Relaxed point defects in CsScBeTe3 (Cmcm)

Each is one defect in a periodic cell, named by the atoms that it adds and removes. Nearby atoms may have rearranged, and its site needn't be the most stable one. Unless it was free, the lattice is the bulk crystal's, which may come from another functional.

One Te vacancy (Be8Cs8Sc8Te23, charge +2), loosely relaxed in r2SCAN:
47
Lattice="6.2677 -8.5492 0 4.1785 0 -11.1672 10.4462 8.5492 0" pbc="T T T"
Sc 16.792 -0.022 -11.165
Sc 20.839 -0.014 -11.164
Te 6.354 -1.884 -10.462
Te 14.54 -1.893 -10.486
Te 12.553 6.587 -10.484
Cs 10.455 4.126 -8.504
Cs 14.64 4.102 -8.457
Te 10.433 -7.682 -8.363
Cs 8.347 -4.451 -8.357
Be 14.648 -0.668 -8.356
Be 18.808 -0.64 -8.395
Te 16.715 0.849 -8.389
Te 8.311 0.892 -8.366
Te 12.571 0.855 -8.398
Cs 12.504 -4.426 -8.255
Be 6.243 -0.635 -8.349
Be 10.441 0.184 -7.312
Te 6.213 -1.993 -6.299
Te 14.7 -2.034 -6.315
Te 10.421 -1.946 -6.267
Te 12.547 6.58 -6.327
Sc 4.137 -0.036 -5.583
Sc 16.755 -0.05 -5.585
Sc 12.714 -0.163 -5.534
Sc 8.179 -0.099 -5.5
Te 10.458 1.748 -5.091
Te 8.362 -6.656 -4.886
Te 14.639 1.857 -4.912
Te 6.234 1.895 -4.828
Cs 12.574 4.451 -3.05
Cs 6.212 -4.127 -3.034
Be 10.5 0.515 -2.922
Cs 8.377 4.37 -2.888
Cs 10.462 -4.14 -2.755
Te 12.578 -0.954 -2.787
Be 2.043 0.629 -2.789
Be 14.651 0.591 -2.804
Te 10.457 7.64 -2.782
Te 4.154 -0.865 -2.705
Te 8.342 -0.915 -2.709
Be 6.241 0.605 -2.747
Te 10.617 2.018 -0.922
Te 8.202 -6.473 -0.751
Te 14.633 1.942 -0.742
Te 6.278 1.813 -0.614
Sc 3.892 0.269 -0.054
Sc 8.659 0.275 -0.08

One Be vacancy (Be7Cs8Sc8Te24, charge -2), relaxed in r2SCAN:
47
Lattice="6.2677 -8.5492 0 4.1785 0 -11.1672 10.4462 8.5492 0" pbc="T T T"
Sc 4.191 0.011 -11.159
Sc 12.461 -0.089 -11.086
Sc 8.429 -0.056 -11.048
Te 10.432 -2.026 -10.636
Te 12.533 6.61 -10.456
Te 6.235 -1.928 -10.443
Te 14.676 -1.942 -10.443
Te 10.385 -7.646 -8.369
Cs 8.41 -4.275 -8.357
Cs 12.458 -4.3 -8.386
Be 6.211 -0.558 -8.37
Be 14.688 -0.566 -8.384
Be 18.805 -0.614 -8.378
Te 12.714 0.918 -8.387
Te 16.777 0.905 -8.382
Te 8.157 0.955 -8.369
Cs 10.441 3.995 -8.378
Cs 14.655 4.138 -8.365
Te 6.231 -1.918 -6.299
Te 14.674 -1.942 -6.318
Te 12.532 6.618 -6.293
Te 10.449 -2.022 -6.12
Sc 8.432 -0.067 -5.673
Sc 12.473 -0.079 -5.708
Sc 4.183 0.009 -5.553
Sc 16.703 0.006 -5.592
Te 8.342 -6.616 -4.893
Te 6.276 1.903 -4.856
Te 10.467 1.923 -4.921
Te 14.618 1.899 -4.864
Cs 6.289 -4.099 -2.801
Cs 10.442 -4.106 -2.786
Te 4.16 -0.87 -2.791
Te 12.565 -0.87 -2.792
Te 8.362 -0.84 -2.794
Be 2.093 0.623 -2.81
Be 6.271 0.625 -2.758
Be 10.449 0.623 -2.827
Be 14.629 0.622 -2.774
Cs 8.346 4.393 -2.819
Cs 12.553 4.402 -2.776
Te 10.449 7.657 -2.794
Te 8.372 -6.65 -0.725
Te 6.265 1.927 -0.667
Te 10.432 1.912 -0.734
Te 14.641 1.938 -0.695
Sc 12.525 0.004 -0.029

One Sc vacancy (Be8Cs8Sc7Te24, charge -3), relaxed in r2SCAN:
47
Lattice="6.2677 -8.5492 0 4.1785 0 -11.1672 10.4462 8.5492 0" pbc="T T T"
Sc 16.855 0.013 -11.141
Te 10.456 -1.901 -10.462
Te 14.611 -1.911 -10.465
Te 6.375 -2.036 -10.435
Te 12.429 6.515 -10.443
Cs 12.493 -4.501 -8.51
Cs 14.643 4.194 -8.462
Cs 8.409 -4.519 -8.434
Be 6.224 -0.7 -8.436
Be 18.838 -0.692 -8.438
Be 10.45 -0.606 -8.393
Be 14.632 -0.614 -8.391
Te 4.185 0.767 -8.421
Te 8.356 0.87 -8.363
Te 12.536 0.907 -8.368
Te 16.706 0.867 -8.354
Cs 10.397 4.138 -8.359
Te 6.289 -1.958 -6.27
Te 10.464 -1.932 -6.316
Te 14.591 -1.937 -6.31
Te 12.528 6.596 -6.28
Sc 4.171 0.033 -5.677
Sc 8.343 -0.02 -5.607
Sc 12.551 0.022 -5.56
Sc 16.722 -0.033 -5.488
Te 8.363 -6.597 -4.886
Te 6.304 1.939 -4.855
Te 10.429 1.933 -4.851
Te 14.606 1.959 -4.897
Cs 10.496 -4.14 -2.806
Te 4.188 -0.87 -2.813
Te 8.358 -0.908 -2.8
Te 12.538 -0.87 -2.804
Be 6.261 0.612 -2.776
Be 10.444 0.605 -2.774
Cs 6.252 -4.192 -2.7
Te 16.707 -0.766 -2.746
Be 2.052 0.694 -2.726
Be 14.667 0.701 -2.73
Cs 8.4 4.499 -2.654
Cs 12.482 4.522 -2.733
Te 8.464 -6.513 -0.722
Te 6.283 1.912 -0.704
Te 10.437 1.898 -0.704
Te 14.513 2.03 -0.727
Sc 4.038 -0.016 -0.026
Sc 8.357 -0.001 -0.001

One interstitial Te atom (Be8Cs8Sc8Te25, charge -2), loosely relaxed in r2SCAN:
49
Lattice="6.2677 -8.5492 0 4.1785 0 -11.1672 10.4462 8.5492 0" pbc="T T T"
Sc 12.602 0.269 -11.119
Sc 8.021 -0.495 -10.998
Te 10.683 -1.807 -10.503
Te 14.665 -1.769 -10.495
Te 12.374 6.608 -10.527
Te 7.588 -2.516 -9.035
Cs 12.718 -4.312 -8.5
Te 16.927 1.007 -8.462
Cs 14.841 4.374 -8.463
Be 9.582 -1.32 -8.373
Be 18.841 -0.681 -8.438
Be 14.759 -0.402 -8.443
Te 4.399 0.447 -8.43
Te 12.831 1.167 -8.422
Cs 10.496 4.114 -8.409
Te 8.318 0.891 -8.288
Be 6.485 -0.781 -7.842
Cs 9.14 -5.023 -7.46
Te 14.653 -1.808 -6.414
Te 12.512 6.626 -6.333
Te 10.545 -1.845 -6.206
Sc 12.605 0.199 -5.756
Te 6.311 -1.965 -5.722
Sc 16.728 0.098 -5.706
Sc 4.203 -0.062 -5.477
Sc 8.381 0.063 -5.493
Te 14.703 2.115 -5.033
Te 6.215 2.013 -4.864
Te 10.427 2.036 -4.93
Te 8.381 -6.694 -4.618
Cs 12.599 4.442 -3.265
Te 16.548 -0.814 -3.023
Be 14.616 0.773 -2.971
Te 12.539 -0.754 -2.928
Be 6.222 0.699 -2.752
Be 10.475 0.739 -2.82
Cs 10.458 -4.054 -2.661
Te 4.197 -0.909 -2.713
Te 8.4 -0.753 -2.712
Cs 8.369 4.465 -2.658
Be 2.036 0.474 -2.621
Cs 6.341 -4.093 -2.52
Te 14.631 1.997 -0.84
Te 10.555 2.102 -0.793
Te 8.358 -6.766 -0.568
Te 6.109 1.89 -0.637
Te 11.9 6.218 -0.367
Sc 16.617 -0.1 -0.18
Sc 12.571 0.117 -0.114

One interstitial Cs atom (Be8Cs9Sc8Te24, charge +1), relaxed in r2SCAN:
49
Lattice="6.2677 -8.5492 0 4.1785 0 -11.1672 10.4462 8.5492 0" pbc="T T T"
Te 14.608 -2.034 -10.491
Cs 16.55 3.761 -10.483
Te 10.324 -1.947 -10.432
Te 6.35 -1.514 -10.37
Te 12.665 6.559 -10.435
Te 10.377 -7.548 -8.352
Cs 12.516 -4.391 -8.406
Be 14.618 -0.697 -8.418
Be 10.421 -0.6 -8.379
Be 18.841 -0.615 -8.408
Te 12.556 0.834 -8.435
Te 16.704 0.804 -8.424
Cs 10.458 4.154 -8.448
Be 6.265 -0.368 -8.263
Te 8.408 1.016 -8.333
Cs 8.514 -4.392 -7.747
Cs 14.34 4.076 -7.687
Te 14.65 -1.976 -6.325
Te 10.459 -1.879 -6.279
Te 6.222 -1.836 -6.3
Te 12.523 6.712 -6.28
Sc 8.35 0.043 -5.594
Sc 12.566 -0.043 -5.636
Sc 16.695 -0.022 -5.571
Sc 4.169 0.099 -5.549
Te 10.494 1.888 -4.923
Te 6.276 1.98 -4.869
Te 8.298 -6.613 -4.793
Te 14.639 1.853 -4.84
Cs 12.559 4.445 -3.172
Be 10.453 0.427 -2.959
Te 8.306 -0.963 -2.86
Te 12.568 -1.042 -2.868
Be 14.643 0.421 -2.868
Cs 8.43 4.372 -2.852
Cs 10.453 -4.156 -2.783
Te 4.174 -0.826 -2.757
Be 6.282 0.642 -2.803
Te 10.509 7.603 -2.771
Cs 6.233 -4.105 -2.724
Be 2.084 0.649 -2.72
Te 10.385 1.653 -0.9
Te 14.612 1.797 -0.885
Te 8.345 -6.486 -0.712
Te 6.387 1.986 -0.734
Sc 12.551 -0.214 -0.07
Sc 6.282 -8.45 0.001
Sc 8.288 -0.144 -0.031
Sc 4.255 0.222 -0.015

One interstitial Be atom (Be9Cs8Sc8Te24, charge +2), loosely relaxed in r2SCAN:
49
Lattice="6.2677 -8.5492 0 4.1785 0 -11.1672 10.4462 8.5492 0" pbc="T T T"
Sc 8.353 0.047 -11.154
Sc 12.405 -0.049 -11.161
Sc 4.305 -0.059 -11.052
Be 16.722 2.051 -10.724
Te 14.493 -2.049 -10.458
Te 6.319 -1.973 -10.403
Te 10.395 -1.937 -10.43
Te 12.653 6.486 -10.429
Te 16.713 0.898 -8.607
Be 14.556 -0.575 -8.467
Te 10.452 -7.627 -8.369
Be 10.421 -0.565 -8.377
Be 18.869 -0.592 -8.433
Te 8.343 0.934 -8.385
Te 12.53 0.954 -8.448
Be 6.288 -0.598 -8.346
Cs 10.425 4.169 -8.322
Cs 12.521 -4.388 -8.233
Cs 8.405 -4.345 -8.134
Cs 14.61 4.205 -8.111
Te 14.664 -1.78 -6.357
Te 10.457 -1.824 -6.279
Te 12.485 6.766 -6.311
Te 6.268 -1.839 -6.229
Sc 12.538 0.083 -5.695
Sc 8.349 0.095 -5.597
Sc 4.179 0.076 -5.536
Sc 16.715 0.094 -5.433
Te 8.333 -6.537 -4.864
Te 6.261 2.006 -4.872
Te 10.479 2.009 -4.902
Te 14.618 2.012 -4.879
Te 12.544 -0.897 -2.902
Be 10.519 0.648 -2.893
Be 14.548 0.649 -2.87
Cs 12.527 4.549 -2.913
Cs 10.417 -4.126 -2.775
Te 4.171 -0.813 -2.777
Te 8.404 -0.785 -2.797
Be 2.083 0.693 -2.787
Be 6.277 0.693 -2.802
Cs 8.38 4.422 -2.845
Cs 6.279 -4.031 -2.736
Te 16.665 -0.806 -2.748
Te 8.319 -6.593 -0.683
Te 10.53 1.897 -0.706
Te 14.571 1.883 -0.689
Te 6.284 1.971 -0.702
Sc 12.532 -0.547 -0.1

One interstitial Sc atom (Be8Cs8Sc9Te24, charge +3), loosely relaxed in r2SCAN:
49
Lattice="6.2677 -8.5492 0 4.1785 0 -11.1672 10.4462 8.5492 0" pbc="T T T"
Sc 12.397 -0.103 -11.148
Sc 14.747 8.277 -11.11
Sc 16.749 3.144 -10.616
Te 14.581 -1.902 -10.457
Te 6.296 -2.399 -10.417
Te 10.45 -2.059 -10.404
Te 12.529 6.537 -10.447
Be 18.874 -0.562 -8.465
Te 12.478 0.952 -8.453
Te 16.727 1.095 -8.541
Be 10.439 -0.666 -8.358
Be 14.527 -0.506 -8.439
Te 8.295 0.717 -8.428
Te 4.288 0.76 -8.436
Cs 10.326 4.113 -8.407
Cs 12.606 -4.457 -8.283
Be 6.304 -0.853 -8.318
Cs 14.382 4.209 -7.905
Cs 8.636 -4.424 -7.811
Te 14.664 -1.754 -6.371
Te 12.416 6.803 -6.364
Te 6.268 -1.98 -6.178
Te 10.53 -1.858 -6.221
Sc 12.547 0.102 -5.674
Sc 4.191 0.005 -5.555
Sc 8.35 -0.003 -5.591
Sc 16.696 0.135 -5.494
Te 10.407 1.983 -4.967
Te 6.258 1.923 -4.902
Te 8.383 -6.615 -4.782
Te 14.629 2.021 -4.845
Cs 12.463 4.58 -3.254
Be 10.471 0.636 -2.955
Te 12.528 -0.836 -2.853
Be 14.575 0.619 -2.88
Cs 8.291 4.43 -2.865
Te 4.207 -0.942 -2.81
Te 16.631 -0.876 -2.794
Te 8.416 -0.834 -2.784
Be 2.104 0.546 -2.773
Be 6.28 0.618 -2.828
Cs 6.348 -4.11 -2.681
Cs 10.439 -4.146 -2.705
Te 10.468 1.999 -0.793
Te 6.245 1.872 -0.71
Te 14.687 1.919 -0.722
Te 8.341 -6.827 -0.639
Sc 12.541 -0.219 -0.059
Sc 4.26 -0.114 -0.037

Te in place of one Be atom (Be7Cs8Sc8Te25, charge +2), loosely relaxed in r2SCAN:
48
Lattice="6.2677 -8.5492 0 4.1785 0 -11.1672 10.4462 8.5492 0" pbc="T T T"
Te 6.221 -1.958 -10.493
Te 14.705 -2.006 -10.493
Te 10.415 -1.855 -10.499
Te 12.528 6.53 -10.485
Te 10.326 -7.693 -8.363
Cs 8.318 -4.429 -8.385
Cs 12.439 -4.228 -8.353
Be 14.926 -0.802 -8.378
Be 5.994 -0.747 -8.376
Be 18.805 -0.707 -8.391
Te 10.438 -0.096 -8.368
Te 16.828 0.834 -8.395
Te 13.186 0.921 -8.409
Cs 10.479 4.022 -8.369
Cs 14.702 4.242 -8.391
Te 7.704 0.998 -8.345
Te 14.712 -2.021 -6.271
Te 12.548 6.55 -6.288
Te 6.225 -1.95 -6.244
Te 10.405 -1.864 -6.24
Sc 16.79 -0.053 -5.576
Sc 4.107 -0.04 -5.576
Sc 12.766 0.014 -5.546
Sc 8.125 0.116 -5.499
Te 10.461 1.862 -5.055
Te 8.369 -6.638 -4.867
Te 14.72 1.923 -4.888
Te 6.146 1.966 -4.714
Cs 6.258 -4.139 -2.94
Te 12.565 -0.937 -2.854
Be 10.498 0.578 -2.925
Cs 12.547 4.402 -2.929
Te 8.359 -0.904 -2.8
Be 2.043 0.622 -2.776
Be 14.668 0.587 -2.817
Cs 8.395 4.368 -2.808
Te 10.458 7.628 -2.796
Te 4.153 -0.887 -2.729
Be 6.227 0.607 -2.659
Cs 10.47 -4.186 -2.509
Te 10.555 1.927 -0.864
Te 14.623 1.92 -0.756
Te 8.213 -6.566 -0.719
Te 6.307 1.871 -0.521
Sc 8.6 0.048 -0.077
Sc 12.619 -0.041 -0.026
Sc 16.633 -0.049 -0.009
Sc 3.944 0.105 -0.049

Be in place of one Sc atom (Be9Cs8Sc7Te24, charge -1), relaxed in r2SCAN:
48
Lattice="6.2677 -8.5492 0 4.1785 0 -11.1672 10.4462 8.5492 0" pbc="T T T"
Te 6.238 -1.93 -10.473
Te 10.388 -1.898 -10.477
Te 14.68 -1.905 -10.463
Te 12.545 6.611 -10.464
Cs 12.506 -4.453 -8.514
Cs 8.355 -4.481 -8.426
Be 6.181 -0.623 -8.363
Be 10.418 -0.636 -8.381
Be 14.64 -0.647 -8.367
Te 4.169 0.839 -8.363
Te 8.33 0.863 -8.371
Te 12.536 0.854 -8.373
Cs 10.431 4.086 -8.396
Cs 14.637 4.103 -8.354
Be 18.88 -0.63 -8.349
Te 16.724 0.844 -8.341
Te 6.265 -1.97 -6.292
Te 10.454 -1.963 -6.309
Te 14.62 -1.976 -6.286
Te 12.53 6.576 -6.269
Sc 16.721 -0.055 -5.574
Sc 4.177 0.015 -5.641
Sc 8.347 -0.04 -5.613
Sc 12.539 -0.026 -5.589
Te 8.335 -6.656 -4.859
Te 6.291 1.9 -4.873
Te 10.443 1.888 -4.887
Te 14.628 1.885 -4.876
Cs 8.369 4.45 -2.875
Cs 10.482 -4.143 -2.84
Te 4.189 -0.87 -2.788
Te 8.361 -0.923 -2.799
Te 12.53 -0.874 -2.786
Be 6.286 0.607 -2.783
Be 10.423 0.603 -2.787
Cs 12.511 4.44 -2.836
Cs 6.258 -4.176 -2.737
Be 2.131 0.707 -2.697
Be 14.592 0.705 -2.702
Te 16.711 -0.771 -2.62
Te 8.477 -6.474 -0.714
Te 6.34 1.942 -0.718
Te 10.388 1.943 -0.726
Te 14.506 2.064 -0.712
Be 10.438 7.232 -0.258
Sc 4.139 0.149 -0.089
Sc 12.575 0.152 -0.067
Sc 8.356 -0.048 -0.004

Sc in place of one Cs atom (Be8Cs7Sc9Te24, charge +2), loosely relaxed in r2SCAN:
48
Lattice="6.2677 -8.5492 0 4.1785 0 -11.1672 10.4462 8.5492 0" pbc="T T T"
Sc 8.369 -0.148 -11.151
Sc 4.297 0.007 -11.159
Te 10.495 -2.052 -10.473
Te 6.22 -2.038 -10.468
Te 14.677 -1.938 -10.398
Te 12.49 6.602 -10.391
Cs 8.392 -4.463 -8.387
Cs 12.759 -4.535 -8.401
Sc 16.696 -1.937 -8.386
Be 10.414 -0.75 -8.388
Be 6.346 -0.738 -8.381
Be 14.315 -0.509 -8.386
Be 19.076 -0.53 -8.37
Te 8.389 0.765 -8.382
Te 4.305 0.883 -8.364
Te 12.364 0.917 -8.397
Te 16.7 0.884 -8.374
Cs 14.465 4.047 -8.364
Te 14.67 -1.936 -6.367
Te 12.462 6.586 -6.368
Te 6.236 -2.045 -6.3
Te 10.503 -2.046 -6.297
Sc 8.369 -0.147 -5.609
Sc 12.416 0.015 -5.617
Sc 4.28 -0.046 -5.543
Sc 16.706 0.092 -5.413
Te 8.399 -6.685 -4.88
Te 6.319 1.815 -4.881
Te 10.394 1.853 -4.868
Te 14.578 1.892 -4.869
Cs 10.47 -4.21 -2.871
Cs 6.293 -4.198 -2.824
Te 4.17 -1.006 -2.816
Te 8.372 -0.991 -2.776
Te 12.55 -0.955 -2.82
Be 2.127 0.529 -2.801
Be 6.267 0.508 -2.792
Be 10.413 0.543 -2.797
Be 14.628 0.566 -2.792
Cs 8.333 4.317 -2.772
Cs 12.518 4.335 -2.758
Te 10.436 7.583 -2.768
Te 8.417 -6.694 -0.736
Te 6.209 1.835 -0.726
Te 10.393 1.881 -0.712
Te 14.688 1.898 -0.72
Sc 12.542 0.103 -0.18
Sc 8.239 -0.019 -0.046

Sc in place of one Be atom (Be7Cs8Sc9Te24, charge +1), loosely relaxed in r2SCAN:
48
Lattice="6.2677 -8.5492 0 4.1785 0 -11.1672 10.4462 8.5492 0" pbc="T T T"
Sc 16.765 -0.017 -11.156
Te 10.441 -1.993 -10.619
Te 6.245 -1.939 -10.468
Te 14.664 -1.948 -10.475
Te 12.538 6.582 -10.466
Te 10.385 -7.669 -8.377
Cs 8.341 -4.419 -8.372
Cs 12.472 -4.342 -8.37
Be 6.127 -0.653 -8.378
Be 14.775 -0.674 -8.377
Be 18.805 -0.647 -8.382
Sc 10.44 -0.424 -8.383
Te 16.774 0.868 -8.376
Te 8.058 0.99 -8.374
Te 12.835 0.965 -8.378
Cs 10.461 4.105 -8.373
Cs 14.68 4.19 -8.379
Te 14.663 -1.96 -6.288
Te 6.244 -1.928 -6.277
Te 12.544 6.591 -6.292
Te 10.423 -1.987 -6.139
Sc 4.139 -0.009 -5.604
Sc 16.749 -0.024 -5.579
Sc 8.243 0.042 -5.514
Sc 12.645 -0.006 -5.503
Te 8.359 -6.623 -4.87
Te 10.449 1.884 -4.949
Te 14.662 1.927 -4.882
Te 6.22 1.937 -4.816
Cs 12.541 4.405 -2.853
Cs 6.258 -4.142 -2.832
Te 4.161 -0.896 -2.803
Te 8.362 -0.903 -2.798
Te 12.564 -0.915 -2.79
Be 2.068 0.62 -2.793
Be 10.479 0.602 -2.846
Be 14.648 0.613 -2.798
Cs 8.373 4.386 -2.8
Te 10.45 7.645 -2.796
Cs 10.459 -4.153 -2.712
Be 6.248 0.61 -2.735
Te 10.498 1.923 -0.764
Te 8.313 -6.603 -0.717
Te 14.63 1.933 -0.728
Te 6.277 1.885 -0.627
Sc 4.068 0.017 -0.092
Sc 8.477 0.02 -0.073
Sc 16.679 -0.02 -0.01
